Relaxed point defects in ZnTeO4 (P21/c)

Each is one defect in a periodic cell, named by the atoms that it adds and removes. Nearby atoms may have rearranged, and its site needn't be the most stable one. Unless it was free, the lattice is the bulk crystal's, which may come from another functional.

One O vacancy (O63Te16Zn16), relaxed in r2SCAN:
95
Lattice="-4.427 0 10.1974 -1.0075 -9.4197 15.3204 -1.0075 9.4197 15.3204" pbc="T T T"
O -0.837 1.492 4.327
Zn -2.194 -0.005 5.099
O -0.597 -1.056 6.009
O -2.013 0.845 6.948
Te -0.504 0.001 7.664
O -1.706 -1.304 8.523
O -3.13 1.509 9.583
Te -1.643 -2.343 10.205
Te -1.571 2.362 10.226
O -2.826 -1.049 11.029
O -1.538 -3.395 11.883
O -1.442 1.352 11.859
O -1.531 6.015 11.853
Te -2.702 -4.714 12.772
Te -2.807 0.095 12.789
Te -2.703 4.714 12.753
O -1.292 -0.778 13.447
O -1.186 -5.545 13.478
O -1.193 3.89 13.467
O -3.874 3.372 13.618
O -3.959 -1.354 13.698
O -2.626 5.767 14.424
O -2.631 -3.689 14.45
O -2.574 1.084 14.564
Te -3.84 -2.378 15.319
Zn -1.02 -0.025 15.319
Te -3.791 2.364 15.333
O -2.321 -1.554 16.032
O -2.246 -6.28 16.061
O -2.325 3.256 16.065
O -3.75 -3.411 17.003
O -3.752 1.328 17.005
O -3.728 6.017 16.972
Zn -2.117 -2.351 17.88
Zn -2.097 2.365 17.893
Zn -2.105 7.018 17.898
Zn -2.246 -6.863 17.991
O -3.439 -5.475 18.635
O -3.419 -0.828 18.575
O -3.425 3.871 18.554
O -4.869 -3.64 19.528
O -4.838 1.05 19.525
O -4.859 5.758 19.507
O -1.905 -3.169 19.734
O -1.866 1.505 19.743
O -1.928 6.166 19.761
Zn -3.224 -0.012 20.432
Zn -3.204 4.683 20.405
Zn -3.264 -4.634 20.469
O -4.521 -6.233 21.13
O -4.545 -1.523 21.115
O -4.486 3.231 21.092
O -1.614 -5.764 21.294
O -1.568 -1.04 21.315
O -1.541 3.636 21.348
O -3.025 -3.866 22.292
O -2.98 0.847 22.265
O -3.037 5.525 22.26
Zn -4.303 7.013 22.919
Zn -4.328 -7.075 22.999
Te -1.515 -4.716 22.973
Zn -4.397 -2.28 22.987
Zn -4.31 2.358 22.963
Te -1.532 4.724 22.99
O -2.708 -6.034 23.861
O -2.712 -1.285 23.853
O -2.694 3.409 23.868
O -4.15 -3.158 24.807
O -4.103 1.519 24.823
O -4.137 6.208 24.793
Zn -5.299 9.233 25.325
Zn -5.411 -4.7 25.518
Te -2.622 -2.351 25.508
Te -2.606 2.355 25.54
Zn -5.425 4.708 25.525
O -3.789 -5.749 26.406
O -3.822 -1.041 26.391
O -3.799 3.655 26.424
O -2.526 1.302 27.207
O -5.237 -3.889 27.38
O -5.241 0.844 27.373
O -5.232 5.522 27.391
Te -3.735 0 28.059
O -2.219 -0.895 28.681
O -4.908 -1.299 28.959
O -4.875 3.38 28.986
O -3.576 1.008 29.76
Te -4.81 -2.345 30.632
Te -4.775 2.324 30.649
O -3.282 -1.512 31.338
O -4.673 1.285 32.328
Te -5.915 -0.001 33.186
O -4.414 -0.851 33.893
O -5.821 1.063 34.846
O -5.531 -1.531 36.405
